Relaxed crystal structures

CaAl2HfO6 (P4/mmm), relaxed in r2SCAN:
{"group": "P4/mmm", "cell": {"a": 3.461, "c": 10.071}, "sites": [["Ca", "1a", 0, 0, 0], ["Al", "2h", 0.5, 0.5, 0.2946], ["Hf", "1b", 0, 0, 0.5], ["O", "2h", 0.5, 0.5, 0.1261], ["O", "4i", 0, 0.5, 0.3715]]}

CaAl2HfO6 (C2/c), relaxed in r2SCAN:
{"group": "C2/c", "cell": {"a": 10.042, "b": 9.031, "c": 5.535, "beta": 104.98}, "sites": [["Ca", "4e", 0, 0.3292, 0.25], ["Hf", "4e", 0, 0.9001, 0.25], ["Al", "8f", 0.292, 0.0912, 0.227], ["O", "8f", 0.1084, 0.089, 0.1296], ["O", "8f", 0.3694, 0.2597, 0.3394], ["O", "8f", 0.3558, 0.0287, 0.9802]]}

CaAl2HfO6 (I41/a), relaxed in r2SCAN:
{"group": "I4_1/a", "origin": 2, "cell": {"a": 12.118, "c": 12.076}, "sites": [["Ca", "16f", 0.1292, -0.0063, 0.7593], ["Hf", "8e", 0, 0.25, 0.3684], ["Hf", "8d", 0, 0, 0.5], ["Al", "8c", 0, 0, 0], ["Al", "4b", 0, 0.25, 0.625], ["Al", "4a", 0, 0.25, 0.125], ["Al", "16f", 0.1232, 0.006, 0.2437], ["O", "16f", 0.0294, 0.0667, 0.3424], ["O", "16f", 0.0331, 0.9423, 0.1472], ["O", "16f", 0.2169, 0.1058, 0.2], ["O", "16f", 0.2085, 0.9046, 0.3042], ["O", "16f", 0.9477, 0.1603, 0.5234], ["O", "16f", 0.9028, 0.2086, 0.2254]]}

CaAl2HfO6 (Pnnm), relaxed in r2SCAN:
{"group": "Pnnm", "cell": {"a": 5.838, "b": 11.585, "c": 3.273}, "sites": [["Ca", "2a", 0, 0, 0], ["Hf", "2c", 0, 0.5, 0], ["Al", "4g", 0.3357, 0.2552, 0], ["O", "4g", 0.0047, 0.2382, 0], ["O", "4g", 0.3623, 0.0939, 0], ["O", "4g", 0.2991, 0.4107, 0]]}

CaAl2HfO6 (Pmn21), relaxed in r2SCAN:
{"group": "Pmn2_1", "cell": {"a": 7.288, "b": 5.315, "c": 5.057}, "sites": [["Ca", "2a", 0, 0.799, 0.99], ["Hf", "2a", 0, 0.325, 0.5289], ["Al", "4b", 0.7516, 0.7565, 0.5026], ["O", "2a", 0, 0.2239, 0.1336], ["O", "2a", 0, 0.7082, 0.4216], ["O", "4b", 0.8089, 0.0624, 0.6855], ["O", "4b", 0.698, 0.4711, 0.2845]]}

CaAl2HfO6 (Pmc21), relaxed in r2SCAN:
{"group": "Pmc2_1", "cell": {"a": 7.337, "b": 5.039, "c": 5.303}, "sites": [["Ca", "2a", 0, 0.7411, 0.05], ["Hf", "2b", 0.5, 0.7627, 0.9228], ["Al", "4c", 0.7536, 0.2605, 0.0021], ["O", "2a", 0, 0.8148, 0.4807], ["O", "2b", 0.5, 0.6385, 0.5383], ["O", "4c", 0.7699, 0.4285, 0.3187], ["O", "4c", 0.6798, 0.0506, 0.7025]]}

CaAl2HfO6 (Pbca), relaxed in r2SCAN:
{"group": "Pbca", "cell": {"a": 19.221, "b": 9.105, "c": 5.661}, "sites": [["Hf", "8c", 0.3746, 0.6513, 0.8675], ["Ca", "8c", 0.3846, 0.4383, 0.3655], ["Al", "8c", 0.27, 0.3388, 0.0258], ["Al", "8c", 0.4763, 0.3386, 0.8038], ["O", "8c", 0.1764, 0.3414, 0.0367], ["O", "8c", 0.3124, 0.5096, 0.019], ["O", "8c", 0.2977, 0.2289, 0.7967], ["O", "8c", 0.5688, 0.3349, 0.8112], ["O", "8c", 0.4432, 0.5114, 0.7295], ["O", "8c", 0.4443, 0.2277, 0.573]]}

CaAl2HfO6 (Pbcn), relaxed in r2SCAN:
{"group": "Pbcn", "cell": {"a": 9.702, "b": 9.057, "c": 5.66}, "sites": [["Hf", "4c", 0, 0.0995, 0.75], ["Ca", "4c", 0, 0.3124, 0.25], ["Al", "8d", 0.2899, 0.0889, 0.1183], ["O", "8d", 0.1062, 0.0899, 0.0812], ["O", "8d", 0.3683, 0.2634, 0.1002], ["O", "8d", 0.3519, 0.9997, 0.3671]]}

CaAl2HfO6 (P21/m), relaxed in r2SCAN:
{"group": "P2_1/m", "cell": {"a": 5.332, "b": 7.242, "c": 5.07, "beta": 89.4}, "sites": [["Ca", "2e", 0.0585, 0.25, 0.9852], ["Hf", "2e", 0.573, 0.25, 0.5229], ["Al", "2c", 0, 0, 0.5], ["Al", "2b", 0.5, 0, 0], ["O", "2e", 0.483, 0.25, 0.126], ["O", "2e", 0.9528, 0.25, 0.4117], ["O", "4f", 0.3113, 0.0561, 0.6885], ["O", "4f", 0.7831, 0.0549, 0.7878]]}
